Relaxed point defects in CaHf2GeO7 (Cmcm)

Each is one defect in a periodic cell, named by the atoms that it adds and removes. Nearby atoms may have rearranged, and its site needn't be the most stable one. Unless it was free, the lattice is the bulk crystal's, which may come from another functional.

One interstitial O atom (Ca8Ge8Hf16O57, charge -2), loosely relaxed in r2SCAN:
89
Lattice="-7.2146 0 6.9667 -7.2146 0 -6.9667 0 -9.9129 6.9667" pbc="T T T"
O -7.202 -1.497 -5.228
O -9.449 -1.285 -3.26
O -4.977 -1.311 -3.257
Hf -5.54 -2.664 -1.768
O -7.217 -4.258 -1.745
Hf -8.892 -2.661 -1.72
O -7.215 -1.553 -1.744
O -8.58 -6.242 -0.228
O -5.808 -6.244 -0.22
O -12.19 -1.313 -0.225
O -9.458 -1.313 -0.225
O -4.981 -1.286 -0.228
O -2.237 -1.287 -0.23
Ge -7.18 -4.966 0.005
Ca -3.608 -4.906 -0.02
O -8.583 -3.658 0.206
O -5.833 -3.636 0.219
O -7.166 -8.311 1.74
Hf -5.313 -7.433 1.727
Hf -8.836 -7.206 1.737
O -10.823 -6.489 1.739
O -3.611 -6.205 1.739
O -7.291 -5.593 1.737
O -10.822 -3.503 1.739
O -3.608 -3.336 1.738
Hf -12.487 -2.335 1.738
Hf -9.159 -2.335 1.74
Hf -5.289 -2.255 1.739
Hf -1.927 -2.256 1.739
O -7.227 -1.497 1.737
O -10.823 -0.96 1.745
O -3.608 -0.674 1.739
O -9.432 -8.611 3.24
O -13.063 -3.657 3.272
O -8.584 -3.66 3.271
O -5.834 -3.636 3.258
O -1.383 -3.636 3.258
O -5.152 -8.694 3.441
Ge -10.823 -9.897 3.488
Ca -7.206 -9.896 3.486
Ca -10.823 -4.991 3.487
Ge -7.179 -4.967 3.47
Ge -0.037 -4.967 3.47
Ca -3.608 -4.907 3.497
O -13.066 -6.241 3.703
O -8.578 -6.243 3.703
O -5.807 -6.244 3.692
O -1.409 -6.245 3.69
O -9.448 -1.312 3.707
O -4.98 -1.286 3.707
O -10.822 -9.205 5.219
O -3.609 -9.205 5.227
O -7.21 -8.382 5.215
Hf -12.511 -7.632 5.192
Hf -9.135 -7.633 5.192
Hf -5.293 -7.63 5.245
Hf -1.924 -7.63 5.245
O -10.822 -6.52 5.222
O -3.608 -6.514 5.222
O -7.215 -4.258 5.222
O -10.822 -3.44 5.2
O -3.608 -3.439 5.244
Hf -8.89 -2.663 5.198
Hf -5.538 -2.662 5.247
O -7.214 -1.553 5.224
O -8.625 -6.243 6.749
O -5.854 -6.244 6.737
Ge -10.823 -9.868 7.043
Ca -7.214 -9.894 6.954
Ge -3.608 -9.896 6.956
Ca -0.002 -9.894 6.955
O -12.394 -8.699 6.984
O -9.251 -8.699 6.984
Ge -7.251 -4.966 6.973
Ca -3.608 -4.989 6.958
O -5 -8.611 7.204
O -2.215 -8.611 7.202
O -5.845 -3.659 7.172
O -8.595 -3.635 7.187
O -10.823 -8.595 8.673
O -7.266 -8.309 8.707
Hf -9.119 -7.433 8.694
Hf -5.593 -7.206 8.704
O -7.136 -5.592 8.704
O -5.001 -8.613 10.206
Ge -10.824 -9.875 10.37
O -9.28 -8.693 10.409
Ca -7.227 -9.897 10.453
O -7.221 -8.383 12.181

One interstitial O atom (Ca8Ge8Hf16O57, charge +2), loosely relaxed in r2SCAN:
89
Lattice="-7.2146 0 6.9667 -7.2146 0 -6.9667 0 -9.9129 6.9667" pbc="T T T"
O -7.247 -1.527 -5.23
Ca -7.218 -0.011 -3.48
O -4.948 -1.299 -3.281
O -9.444 -1.311 -3.232
Hf -8.868 -2.685 -1.763
O -7.179 -1.602 -1.768
O -7.19 -4.302 -1.726
Hf -5.514 -2.71 -1.743
O -11.946 -1.502 -0.264
O -8.524 -6.275 -0.212
O -9.274 -1.277 -0.23
O -4.995 -1.341 -0.209
O -2.256 -1.301 -0.223
O -5.595 -6.321 -0.112
Ge -10.563 -0.045 0.003
Ca -7.134 -0.04 0.003
Ge -3.628 -0.022 0.011
Ge -7.326 -4.887 0.056
O -5.832 -3.775 0.224
O -8.65 -3.651 0.233
O -12.48 -0.158 0.202
O -10.829 -6.467 1.731
Hf -5.271 -2.309 1.749
Hf -1.939 -2.303 1.75
O -3.599 -0.729 1.748
O -7.191 -8.322 1.779
Hf -8.91 -7.259 1.76
O -3.606 -6.461 1.844
O -7.211 -5.639 1.763
O -10.835 -3.365 1.755
O -3.613 -3.427 1.756
Hf -12.527 -2.274 1.774
Hf -9.132 -2.288 1.8
O -7.199 -1.547 1.753
O -10.657 -0.7 1.752
Hf -5.562 -7.148 2.009
O -9.454 -8.641 3.277
O -4.974 -8.615 3.289
O -13.065 -3.651 3.257
O -8.614 -3.663 3.276
O -5.865 -3.691 3.251
O -1.382 -3.666 3.279
Ge -7.264 -4.95 3.508
Ca -10.806 -4.942 3.465
Ca -3.531 -4.936 3.525
Ge -0.008 -4.944 3.475
Ge -10.786 -0.01 3.506
Ca -7.236 -0.038 3.492
Ge -3.594 -0.046 3.493
O -13.046 -6.235 3.636
O -8.599 -6.259 3.701
O -1.371 -6.238 3.731
O -4.99 -1.333 3.698
O -5.877 -6.218 3.827
O -9.404 -1.287 3.764
Hf -12.501 -7.658 4.955
O -10.831 -6.536 5.137
Hf -5.589 -2.768 5.134
O -3.611 -9.225 5.244
O -7.216 -8.421 5.242
Hf -9.141 -7.605 5.218
Hf -1.937 -7.617 5.213
O -7.254 -4.259 5.234
O -10.805 -3.469 5.24
O -3.613 -3.416 5.25
O -10.849 -9.243 5.27
Hf -5.284 -7.647 5.285
O -3.611 -6.515 5.258
Hf -8.895 -2.672 5.263
O -7.171 -1.571 5.308
O -8.606 -6.241 6.742
O -5.853 -6.26 6.76
Ca -0.286 -9.862 6.978
O -12.434 -7.802 7.002
Ca -10.76 -5.005 6.979
Ge -7.233 -4.946 6.982
Ca -3.664 -4.923 6.988
O -5.004 -8.648 7.195
O -2.267 -8.606 7.211
O -9.494 -8.534 7.213
O -8.604 -3.661 7.213
O -5.85 -3.667 7.184
Hf -5.553 -7.235 8.649
O -7.226 -8.355 8.714
O -7.246 -5.65 8.711
Hf -8.884 -7.214 8.756
O -4.965 -8.669 10.162
O -9.445 -8.605 10.249
O -7.22 -8.384 12.143

One interstitial O atom (Ca8Ge8Hf16O57, charge +4), loosely relaxed in r2SCAN:
89
Lattice="-7.2146 0 6.9667 -7.2146 0 -6.9667 0 -9.9129 6.9667" pbc="T T T"
O -7.214 -1.474 -5.225
Ge -10.796 0.001 -3.489
Ge -3.63 -0.002 -3.485
O -9.407 -1.304 -3.237
O -5.022 -1.303 -3.243
Hf -5.546 -2.704 -1.751
O -7.213 -4.267 -1.721
Hf -8.884 -2.703 -1.738
O -7.212 -1.547 -1.645
O -4.843 -1.388 -0.252
O -8.604 -6.253 -0.223
O -5.834 -6.256 -0.225
O -9.572 -1.376 -0.245
O -12.238 -1.303 -0.241
O -2.193 -1.305 -0.245
Ge -7.216 -4.978 0.009
Ge -10.846 -0.002 0.002
O -8.588 -3.665 0.262
O -5.838 -3.67 0.261
O -7.213 -8.37 1.742
Hf -8.885 -7.239 1.741
Hf -5.546 -7.236 1.742
O -10.816 -6.493 1.742
O -3.619 -6.488 1.741
O -7.216 -5.682 1.742
O -10.967 -3.517 1.741
O -3.448 -3.526 1.742
Hf -5.068 -2.467 1.742
Hf -9.357 -2.439 1.741
Hf -12.564 -2.271 1.742
Hf -1.862 -2.274 1.742
O -7.86 -1.044 1.744
O -6.478 -0.983 1.737
O -3.53 -0.753 1.742
O -10.894 -0.749 1.742
O -8.592 -3.668 3.223
O -5.842 -3.667 3.22
O -9.44 -8.625 3.253
O -4.983 -8.623 3.252
O -13.096 -3.646 3.271
O -1.325 -3.64 3.275
Ca -7.214 -9.899 3.494
Ca -10.83 -5.018 3.5
Ge -7.217 -4.977 3.474
Ca -3.599 -5.022 3.506
O -13.05 -6.261 3.71
O -8.603 -6.254 3.705
O -5.833 -6.254 3.708
O -1.385 -6.257 3.715
O -9.57 -1.375 3.73
O -4.841 -1.389 3.733
O -7.211 -1.548 5.128
O -10.822 -9.217 5.225
O -3.606 -9.217 5.226
O -7.216 -8.353 5.176
Hf -12.489 -7.642 5.239
Hf -9.158 -7.64 5.207
Hf -5.275 -7.643 5.21
Hf -1.943 -7.639 5.242
O -10.825 -6.525 5.224
O -3.611 -6.526 5.226
O -7.212 -4.266 5.204
O -10.821 -3.478 5.22
O -3.605 -3.478 5.229
Hf -8.883 -2.701 5.222
Hf -5.545 -2.705 5.233
O -8.6 -6.257 6.734
O -5.836 -6.262 6.739
Ca -7.233 -9.75 6.903
Ca -10.814 -5.02 6.944
Ge -3.58 -9.912 6.972
Ca -0.004 -9.899 6.955
Ge -7.216 -4.981 6.957
Ca -3.614 -5.019 6.95
O -4.987 -8.651 7.186
O -12.198 -8.623 7.198
O -9.446 -8.642 7.186
O -2.224 -8.623 7.197
O -8.54 -3.641 7.175
O -5.88 -3.647 7.179
O -7.221 -8.291 8.708
Hf -8.904 -7.231 8.709
Hf -5.533 -7.241 8.709
O -7.22 -5.648 8.708
O -4.988 -8.651 10.231
O -9.446 -8.641 10.23
Ca -7.225 -9.75 10.514
Ge -7.216 -4.98 10.458
O -7.216 -8.352 12.241

One interstitial O atom (Ca8Ge8Hf16O57, charge -1, atomic moments summing to 0.9 μB), loosely relaxed in r2SCAN:
89
Lattice="-7.2146 0 6.9667 -7.2146 0 -6.9667 0 -9.9129 6.9667" pbc="T T T"
O -7.346 -1.768 -5.23
O -5.894 -0.341 -5.222
Ca -7.264 -0.003 -3.522
O -9.475 -1.304 -3.261
O -4.83 -1.346 -3.152
O -7.204 -1.566 -1.786
O -7.228 -4.255 -1.743
Hf -8.887 -2.677 -1.746
Hf -5.518 -2.664 -1.743
O -12.049 -1.343 -0.332
O -8.6 -6.237 -0.222
O -5.84 -6.239 -0.23
O -9.382 -1.278 -0.249
O -5.002 -1.281 -0.217
O -2.262 -1.305 -0.226
Ge -7.216 -4.942 -0.002
Ge -10.788 -0.001 -0.012
Ca -7.222 -0.004 -0.022
Ca -0.04 -0.004 0.036
O -8.592 -3.648 0.219
O -5.853 -3.643 0.219
O -7.25 -8.228 1.74
Hf -8.914 -7.189 1.74
Hf -5.532 -7.243 1.74
O -3.587 -6.458 1.741
O -10.856 -6.424 1.74
O -7.214 -5.61 1.74
O -10.807 -3.372 1.74
O -3.671 -3.445 1.741
Hf -9.143 -2.267 1.74
Hf -5.312 -2.273 1.74
Hf -2.019 -2.323 1.74
Hf -12.514 -2.248 1.741
O -7.21 -1.486 1.74
O -10.673 -0.678 1.74
O -3.635 -0.707 1.74
O -9.459 -8.608 3.234
O -4.917 -8.562 3.289
O -13.053 -3.656 3.273
O -1.43 -3.698 3.268
O -8.594 -3.649 3.261
O -5.855 -3.642 3.262
Ca -3.604 -4.977 3.491
Ca -10.847 -4.925 3.479
Ge -7.216 -4.942 3.482
Ge -0.009 -4.945 3.484
Ge -10.789 -0.001 3.492
Ca -7.223 -0.004 3.502
O -1.367 -6.264 3.717
O -13.063 -6.247 3.708
O -8.598 -6.238 3.702
O -5.838 -6.238 3.71
O -9.381 -1.277 3.729
O -5.001 -1.282 3.698
O -10.797 -9.197 5.211
O -3.582 -9.197 5.237
O -7.212 -8.409 5.202
Hf -12.492 -7.629 5.226
Hf -9.142 -7.627 5.213
Hf -5.278 -7.629 5.221
Hf -1.927 -7.627 5.235
O -10.82 -6.514 5.204
O -3.605 -6.514 5.243
O -7.228 -4.255 5.224
O -10.809 -3.475 5.243
O -3.594 -3.474 5.205
Hf -8.887 -2.676 5.226
Hf -5.519 -2.664 5.225
O -7.205 -1.566 5.266
O -8.583 -6.263 6.731
O -5.851 -6.248 6.739
Ge -3.615 -9.907 6.967
Ca -10.819 -4.977 6.957
Ge -7.224 -4.944 6.963
Ca -3.633 -4.924 6.969
O -12.131 -8.561 7.159
O -9.419 -8.606 7.175
O -4.985 -8.605 7.191
O -2.242 -8.608 7.213
O -8.644 -3.698 7.18
O -5.837 -3.657 7.174
O -7.212 -8.354 8.706
Hf -8.885 -7.238 8.707
Hf -5.552 -7.227 8.707
O -7.224 -5.651 8.707
O -9.42 -8.605 10.239
O -4.987 -8.605 10.223
Ge -3.616 -9.907 10.447
O -7.211 -8.409 12.212

One interstitial O atom (Ca8Ge8Hf16O57, charge +1, atomic moments summing to 0.9 μB), loosely relaxed in r2SCAN:
89
Lattice="-7.2146 0 6.9667 -7.2146 0 -6.9667 0 -9.9129 6.9667" pbc="T T T"
O -7.208 -1.642 -5.31
O -6.185 -0.646 -4.964
O -9.461 -1.276 -3.281
O -4.73 -1.415 -3.198
O -7.201 -4.247 -1.752
Hf -8.87 -2.661 -1.75
O -7.159 -1.54 -1.834
Hf -5.536 -2.714 -1.69
O -12.091 -1.354 -0.272
O -9.376 -1.259 -0.263
O -5.853 -6.257 -0.22
O -8.614 -6.22 -0.234
O -4.985 -1.304 -0.228
O -2.236 -1.292 -0.202
Ca -7.23 -9.857 -0.008
Ge -7.216 -4.953 -0.003
Ca -3.631 -4.979 0.001
O -5.832 -3.665 0.235
O -8.546 -3.618 0.204
O -7.264 -8.286 1.745
Hf -5.551 -7.253 1.742
Hf -8.919 -7.188 1.734
O -3.618 -6.469 1.744
O -10.852 -6.439 1.732
O -7.231 -5.631 1.74
O -10.717 -3.445 1.723
O -3.638 -3.42 1.741
Hf -12.364 -2.396 1.663
Hf -9.083 -2.266 1.73
Hf -5.311 -2.266 1.746
Hf -2.048 -2.321 1.743
O -7.192 -1.469 1.741
O -10.715 -0.716 1.732
O -3.645 -0.701 1.74
O -13.031 -3.643 3.236
O -1.362 -3.633 3.237
O -4.982 -8.651 3.259
O -9.498 -8.572 3.253
O -5.831 -3.66 3.254
O -8.557 -3.618 3.268
Ca -10.805 -4.96 3.493
Ca -3.621 -4.981 3.489
Ge -14.423 -4.942 3.472
Ge -7.214 -4.949 3.483
Ca -7.498 -9.79 3.554
O -5.852 -6.265 3.702
O -13.061 -6.242 3.708
O -8.615 -6.218 3.712
O -1.384 -6.222 3.707
O -9.407 -1.271 3.73
O -4.989 -1.292 3.704
O -10.827 -9.193 5.222
O -3.592 -9.205 5.218
O -7.248 -8.364 5.245
Hf -12.512 -7.621 5.225
Hf -5.292 -7.641 5.217
Hf -1.935 -7.61 5.223
O -10.85 -6.495 5.229
O -3.624 -6.525 5.214
O -7.215 -4.247 5.23
O -10.801 -3.454 5.244
O -3.57 -3.451 5.198
Hf -8.859 -2.669 5.243
Hf -5.513 -2.669 5.207
Hf -9.177 -7.582 5.252
O -7.193 -1.548 5.255
O -5.858 -6.269 6.727
O -8.621 -6.208 6.744
Ca -3.594 -4.976 6.929
Ge -10.802 -9.912 6.958
Ca -7.206 -9.891 6.954
Ge -3.611 -9.901 6.961
Ge -7.205 -4.958 6.96
O -12.21 -8.634 7.19
O -9.461 -8.584 7.191
O -4.992 -8.621 7.182
O -2.238 -8.601 7.192
O -5.776 -3.705 7.161
O -8.547 -3.623 7.225
O -7.226 -8.34 8.696
Hf -8.888 -7.214 8.704
Hf -5.553 -7.227 8.699
O -7.207 -5.647 8.701
O -9.418 -8.582 10.224
O -5.016 -8.613 10.224
Ge -10.76 -9.865 10.425
Ge -3.64 -9.89 10.446
Ca -7.191 -9.883 10.456
O -7.224 -8.391 12.197

One interstitial O atom (Ca8Ge8Hf16O57, charge +3, atomic moments summing to 0.9 μB), loosely relaxed in r2SCAN:
89
Lattice="-7.2146 0 6.9667 -7.2146 0 -6.9667 0 -9.9129 6.9667" pbc="T T T"
O -7.241 -1.523 -5.23
Ca -7.21 -0.019 -3.472
O -4.953 -1.303 -3.269
O -9.428 -1.311 -3.238
Hf -8.875 -2.676 -1.775
O -7.18 -1.607 -1.76
O -7.19 -4.305 -1.718
Hf -5.514 -2.711 -1.735
O -5.631 -6.421 -0.164
O -8.45 -6.292 -0.224
O -12.021 -1.467 -0.226
O -9.29 -1.271 -0.237
O -4.991 -1.345 -0.201
O -2.251 -1.308 -0.226
Ca -7.135 -0.054 0.002
Ge -10.569 -0.041 -0.002
Ge -3.618 -0.031 0.011
Ge -7.359 -4.828 0.078
O -12.459 -0.088 0.148
O -5.83 -3.787 0.234
O -8.694 -3.644 0.233
O -7.155 -8.319 1.747
O -10.816 -6.469 1.717
Hf -1.936 -2.307 1.747
O -7.205 -1.56 1.749
O -3.582 -0.738 1.745
Hf -8.907 -7.265 1.751
O -3.639 -6.464 1.82
O -7.187 -5.632 1.763
O -10.84 -3.367 1.765
O -3.612 -3.427 1.761
Hf -12.536 -2.298 1.801
Hf -9.15 -2.273 1.807
Hf -5.268 -2.305 1.757
O -10.667 -0.691 1.756
Hf -5.547 -7.151 2.112
O -9.434 -8.641 3.255
O -4.981 -8.622 3.328
O -13.065 -3.669 3.268
O -8.62 -3.659 3.271
O -5.862 -3.689 3.26
O -1.383 -3.671 3.279
Ca -10.799 -4.95 3.465
Ge -7.273 -4.934 3.51
Ca -3.526 -4.932 3.531
Ge -0.013 -4.948 3.478
Ca -7.241 -0.052 3.481
Ge -3.572 -0.054 3.482
Ge -10.784 -0.021 3.516
O -13.042 -6.251 3.613
O -8.6 -6.255 3.703
O -1.37 -6.245 3.729
O -4.983 -1.327 3.695
O -9.408 -1.287 3.765
O -5.881 -6.209 3.867
Hf -12.488 -7.697 4.869
Hf -5.591 -2.757 5.135
O -10.826 -9.242 5.242
Hf -9.134 -7.599 5.219
Hf -1.934 -7.623 5.209
O -10.858 -6.544 5.178
O -7.256 -4.251 5.237
O -10.805 -3.473 5.24
O -3.618 -3.408 5.246
O -3.605 -9.232 5.251
O -7.217 -8.417 5.252
Hf -5.271 -7.659 5.322
O -3.597 -6.519 5.275
Hf -8.893 -2.671 5.259
O -7.177 -1.565 5.291
O -8.603 -6.239 6.735
O -5.849 -6.258 6.763
Ca -0.284 -9.89 6.974
O -12.494 -7.728 6.997
Ca -10.712 -4.968 6.989
Ge -7.234 -4.939 6.982
Ca -3.691 -4.906 6.991
O -4.998 -8.653 7.199
O -2.25 -8.61 7.209
O -9.533 -8.509 7.217
O -8.609 -3.664 7.214
O -5.848 -3.671 7.19
Hf -5.552 -7.226 8.627
O -7.231 -8.35 8.703
O -7.254 -5.649 8.708
Hf -8.881 -7.217 8.755
O -4.949 -8.685 10.112
O -9.448 -8.603 10.254
O -7.189 -8.389 12.147

One interstitial O atom (Ca16Ge16Hf32O113), loosely relaxed in r2SCAN:
177
Lattice="0 0 13.9335 -7.2146 9.9129 6.9667 -7.2146 -9.9129 6.9667" pbc="T T T"
O -2.222 1.297 3.251
Ge -3.594 -0.005 3.483
Ca -3.609 4.929 3.498
O -2.218 -1.298 3.713
O -3.575 -3.481 5.214
O -3.586 0.698 5.221
Hf -5.272 2.266 5.233
Hf -1.927 2.275 5.225
O -3.604 3.386 5.229
O -5.837 -6.266 6.74
O -4.84 -1.378 6.66
O -2.166 -1.289 6.736
O -5.835 3.647 6.741
Ge -7.205 -4.963 6.968
Ge -3.583 -0.021 6.96
Ge -7.203 4.955 6.97
O -5.809 -3.686 7.195
O -4.971 1.28 7.185
O -2.223 1.299 7.191
O -5.818 6.245 7.194
O -7.206 -8.353 8.709
Hf -8.881 -7.241 8.709
Hf -5.531 -7.246 8.709
O -7.207 -5.662 8.709
O -3.529 -3.439 8.708
Hf -5.177 -2.353 8.708
Hf -1.893 -2.278 8.709
O -7.246 -1.649 8.695
O -3.526 -0.724 8.708
O -6.213 -0.584 8.717
O -7.254 1.647 8.708
Hf -8.907 2.713 8.708
Hf -5.538 2.653 8.709
O -3.602 3.449 8.708
O -7.212 4.276 8.709
O -7.197 8.405 8.709
O -8.587 -3.661 10.21
O -5.812 -3.683 10.22
O -9.458 1.301 10.222
O -4.971 1.279 10.232
O -2.224 1.299 10.226
O -5.818 6.246 10.223
O -8.571 6.256 10.219
Ge -7.205 -4.962 10.449
Ge -7.203 4.955 10.447
Ca -7.326 0.045 10.495
Ge -3.582 -0.022 10.457
O -8.587 -6.251 10.679
O -5.835 -6.264 10.677
O -9.452 -1.303 10.663
O -2.163 -1.289 10.681
O -5.835 3.648 10.676
O -8.595 3.668 10.68
O -4.833 -1.381 10.76
O -7.21 -8.414 12.185
O -7.214 -4.259 12.186
O -10.806 -3.46 12.189
O -3.574 -3.482 12.205
Hf -8.874 -2.682 12.192
Hf -5.504 -2.679 12.197
O -7.195 -1.568 12.172
O -10.818 0.697 12.194
O -3.585 0.698 12.197
O -7.219 1.515 12.207
Hf -12.499 2.275 12.195
Hf -9.151 2.291 12.199
Hf -5.271 2.265 12.183
Hf -1.927 2.275 12.192
O -10.826 3.389 12.191
O -3.604 3.386 12.188
O -7.196 5.649 12.189
Hf -8.871 7.234 12.191
Hf -5.526 7.23 12.186
O -7.192 8.343 12.177
O -8.588 -6.253 13.703
O -5.842 -6.263 13.701
O -12.179 -1.305 13.708
O -9.427 -1.296 13.698
O -4.974 -1.304 13.717
O -2.218 -1.299 13.704
O -8.588 3.661 13.707
O -5.829 3.653 13.704
Ca -7.212 -9.911 13.922
Ca -10.815 -4.963 13.937
Ge -7.208 -4.961 13.931
Ca -3.607 -4.958 13.937
Ca -14.421 -0.005 13.938
Ge -10.811 -0.005 13.934
Ca -7.198 -0.009 13.934
Ge -3.594 -0.005 13.935
Ca -10.797 4.938 13.925
Ge -7.201 4.949 13.932
Ca -3.609 4.929 13.919
O -8.578 -3.658 14.159
O -5.827 -3.674 14.166
O -12.19 1.287 14.164
O -9.44 1.295 14.161
O -4.975 1.289 14.161
O -2.222 1.296 14.167
O -5.83 6.249 14.162
O -8.558 6.254 14.157
O -7.216 -8.357 15.675
Hf -8.889 -7.243 15.676
Hf -5.55 -7.24 15.675
O -7.212 -5.661 15.675
O -10.805 -3.397 15.675
O -3.592 -3.396 15.675
Hf -12.482 -2.288 15.675
Hf -9.134 -2.284 15.675
Hf -5.267 -2.289 15.675
Hf -1.918 -2.286 15.675
O -7.204 -1.509 15.675
O -10.8 -0.706 15.675
O -3.591 -0.703 15.675
O -7.209 1.554 15.675
Hf -8.881 2.669 15.676
Hf -5.532 2.666 15.675
O -10.814 3.442 15.675
O -3.601 3.446 15.675
O -7.203 4.246 15.675
O -7.195 8.423 15.675
O -8.578 -3.658 17.191
O -5.828 -3.673 17.184
O -12.19 1.287 17.187
O -9.441 1.295 17.189
O -4.975 1.289 17.19
O -5.831 6.25 17.188
O -8.559 6.253 17.193
Ca -7.212 -9.912 17.428
Ca -10.815 -4.962 17.414
Ge -7.209 -4.961 17.42
Ca -3.608 -4.957 17.414
Ca -14.421 -0.005 17.413
Ge -10.811 -0.005 17.417
Ca -7.199 -0.009 17.416
Ca -10.796 4.938 17.426
Ge -7.2 4.949 17.418
O -8.587 -6.253 17.648
O -5.842 -6.263 17.649
O -12.178 -1.305 17.642
O -4.973 -1.304 17.634
O -8.587 3.66 17.644
O -5.828 3.653 17.646
O -9.427 -1.296 17.652
O -7.218 1.514 19.144
O -7.21 -8.414 19.165
O -7.214 -4.259 19.164
O -10.806 -3.461 19.162
Hf -8.874 -2.682 19.158
Hf -5.505 -2.68 19.154
O -7.195 -1.568 19.177
O -10.819 0.697 19.157
Hf -12.498 2.275 19.155
Hf -9.151 2.29 19.153
O -10.825 3.388 19.16
O -7.196 5.649 19.161
Hf -8.871 7.234 19.159
Hf -5.526 7.23 19.164
O -7.191 8.343 19.174
O -8.588 -6.251 20.672
O -12.197 -1.303 20.67
O -9.455 -1.305 20.685
O -8.595 3.668 20.671
Ge -10.831 0 20.897
Ca -7.312 0.043 20.858
O -8.586 -3.661 21.141
O -12.203 1.29 21.128
O -9.457 1.3 21.129
O -8.57 6.256 21.132
O -10.856 -3.432 22.642
Hf -12.526 -2.278 22.642
Hf -9.251 -2.332 22.642
O -10.844 -0.715 22.642
O -10.848 3.462 22.642
O -12.204 1.29 24.157
Ge -10.832 0 24.386
O -12.196 -1.304 24.614
